Relaxed crystal structures

Hg3SiSe2F6 (P-3m1), relaxed in r2SCAN+rVV10:
{"group": "P-3m1", "cell": {"a": 7.387, "c": 4.465}, "sites": [["Hg", "3e", 0.5, 0, 0], ["Si", "1b", 0, 0, 0.5], ["Se", "2d", "1/3", "2/3", 0.2821], ["F", "6i", 0.109, 0.891, 0.2836]]}

MnSiF6 (R-3), relaxed in r2SCAN+rVV10:
{"group": "R-3", "cell": {"a": 4.871, "c": 13.265}, "sites": [["Si", "3a", 0, 0, 0], ["Mn", "3b", 0, 0, 0.5], ["F", "18f", 0.2761, 0.29, 0.0738]]}

Be4SeF6 (F-43m), relaxed in r2SCAN+rVV10:
{"group": "F-43m", "cell": {"a": 8.858}, "sites": [["Be", "16e", 0.1064, 0.1064, 0.1064], ["Se", "4c", 0.25, 0.25, 0.25], ["F", "24f", 0.199, 0, 0]]}

Be4SeF6 (F-43m), relaxed in r2SCAN:
{"group": "F-43m", "cell": {"a": 8.891}, "sites": [["Be", "16e", 0.1063, 0.1063, 0.1063], ["Se", "4c", 0.25, 0.25, 0.25], ["F", "24f", 0.1983, 0, 0]]}

Ni6Se5F (Cmm2), relaxed in r2SCAN+rVV10:
{"group": "Cmm2", "cell": {"a": 15.294, "b": 5.076, "c": 5.33}, "sites": [["Ni", "8f", 0.0822, 0.2501, 0], ["Ni", "4c", 0.25, 0.25, 0.0227], ["F", "2a", 0, 0, 0.2457], ["Se", "4d", 0.339, 0, 0.2894], ["Se", "2b", 0, 0.5, 0.723], ["Se", "4d", 0.1678, 0, 0.7375]]}

Be2SiF8 (P-3m1), relaxed in r2SCAN+rVV10:
{"group": "P-3m1", "cell": {"a": 5.144, "c": 4.343}, "sites": [["Si", "1a", 0, 0, 0], ["Be", "2d", "1/3", "2/3", 0.117], ["F", "6i", 0.157, 0.843, 0.2257], ["F", "2d", "1/3", "2/3", 0.7837]]}

Ni5SiSe2 (I4/mmm), relaxed in r2SCAN+rVV10:
{"group": "I4/mmm", "cell": {"a": 3.536, "c": 17.795}, "sites": [["Si", "2a", 0, 0, 0], ["Ni", "2b", 0, 0, 0.5], ["Ni", "8g", 0, 0.5, 0.0936], ["Se", "4e", 0, 0, 0.3219]]}

Ni4SiSe (I4/mmm), relaxed in r2SCAN+rVV10:
{"group": "I4/mmm", "cell": {"a": 3.51, "c": 24.745}, "sites": [["Ni", "4c", 0, 0.5, 0], ["Si", "4e", 0, 0, 0.0695], ["Ni", "4e", 0, 0, 0.4321], ["Ni", "8g", 0, 0.5, 0.1367], ["Se", "4e", 0, 0, 0.3024]]}

Ni3SiSe (P21/m), relaxed in r2SCAN+rVV10:
{"group": "P2_1/m", "cell": {"a": 3.562, "b": 3.491, "c": 10.838, "beta": 97.72}, "sites": [["Si", "2e", 0.086, 0.25, 0.0973], ["Ni", "2e", 0.6028, 0.75, 0.0766], ["Ni", "2e", 0.6477, 0.25, 0.2402], ["Ni", "2e", 0.1519, 0.75, 0.2444], ["Se", "2e", 0.7038, 0.75, 0.3825]]}

Ni4SiSe2 (P21/m), relaxed in r2SCAN+rVV10:
{"group": "P2_1/m", "cell": {"a": 3.562, "b": 3.522, "c": 16.347, "beta": 94.98}, "sites": [["Si", "2e", 0.0707, 0.25, 0.0638], ["Ni", "2e", 0.5944, 0.75, 0.0503], ["Ni", "2e", 0.6123, 0.25, 0.1584], ["Ni", "2e", 0.1165, 0.75, 0.1608], ["Se", "2e", 0.6478, 0.75, 0.2523], ["Se", "2e", 0.2115, 0.25, 0.4063], ["Ni", "2e", 0.7493, 0.25, 0.4994]]}

Ni6SiSe4 (I4/mmm), relaxed in r2SCAN+rVV10:
{"group": "I4/mmm", "cell": {"a": 3.636, "c": 27.109}, "sites": [["Si", "2a", 0, 0, 0], ["Ni", "8g", 0, 0.5, 0.0501], ["Se", "4e", 0, 0, 0.3962], ["Se", "4e", 0, 0, 0.1955], ["Ni", "4d", 0, 0.5, 0.25]]}
